Relaxed surfaces of Ti3IrN (Cmcm)

Miller indices refer to the conventional cell with roughly a = 3.1 Å, b = 11.2 Å, c = 7.9 Å. A slab's termination, or an adsorbate's site, needn't be the most stable one. Unless it was free, the lattice is the bulk crystal's, which may come from another functional.

A (011) slab (8 Ir, 8 N and 24 Ti atoms), relaxed in r2SCAN:
40
Lattice="2.986 0 0 0 13.6973 0 0 0 27.2212" pbc="T T F"
Ti 0 10.44 7.495
Ti 1.493 7.94 7.721
Ti 0 0.545 8.304
N 1.493 1.935 8.648
Ir 1.493 12.142 8.665
Ir 1.493 5.491 8.835
N 0 8.838 8.761
Ti 0 3.278 9.138
Ti 1.493 9.687 9.93
Ti 0 7.21 10.077
Ti 1.493 1.125 10.646
Ti 0 12.326 10.826
Ti 1.493 4.983 11.353
Ir 0 2.88 11.873
N 0 6.32 11.962
N 1.493 13.207 11.982
Ir 0 9.812 12.084
Ti 1.493 7.682 12.493
Ti 0 0.348 13.179
Ti 1.493 11.582 13.34
Ti 0 5.465 13.881
Ti 1.493 3.002 14.042
Ti 0 9.365 14.728
Ir 1.493 7.235 15.138
N 0 3.84 15.24
Ir 1.493 0.47 15.348
N 1.493 10.727 15.259
Ti 0 12.064 15.868
Ti 1.493 4.721 16.395
Ti 0 2.225 16.575
Ti 1.493 9.837 17.144
Ti 0 7.36 17.291
Ti 1.493 0.072 18.083
Ir 0 11.556 18.386
N 1.493 8.209 18.461
N 0 1.415 18.573
Ir 0 4.905 18.556
Ti 1.493 2.805 18.917
Ti 0 9.107 19.5
Ti 1.493 6.607 19.726

A (001) slab (4 Ir, 4 N and 12 Ti atoms), relaxed in r2SCAN with the first 7 atoms held:
20
Lattice="2.986 0 0 1.493 5.4845 0 0 0 29.482" pbc="T T F"
Ti 1.493 1.391 13.077
N 0 0 13.503
Ti 2.986 4.094 13.928
Ti 2.986 0.516 15.554
Ir 1.493 2.668 15.554
Ti 2.986 4.094 17.179
N 0 0 17.604
Ti 2.986 0.401 7.473
Ir 1.493 2.527 7.516
Ti 2.986 4.043 9.009
N 1.493 5.459 9.434
Ti 1.493 1.398 9.747
Ir 2.986 2.802 11.44
Ti 1.493 4.975 11.46
Ti 1.493 1.383 18.028
Ti 1.493 4.977 19.621
Ir 2.986 2.741 19.778
Ti 1.493 1.235 21.364
N 1.493 5.373 21.796
Ti 2.986 4.02 21.885
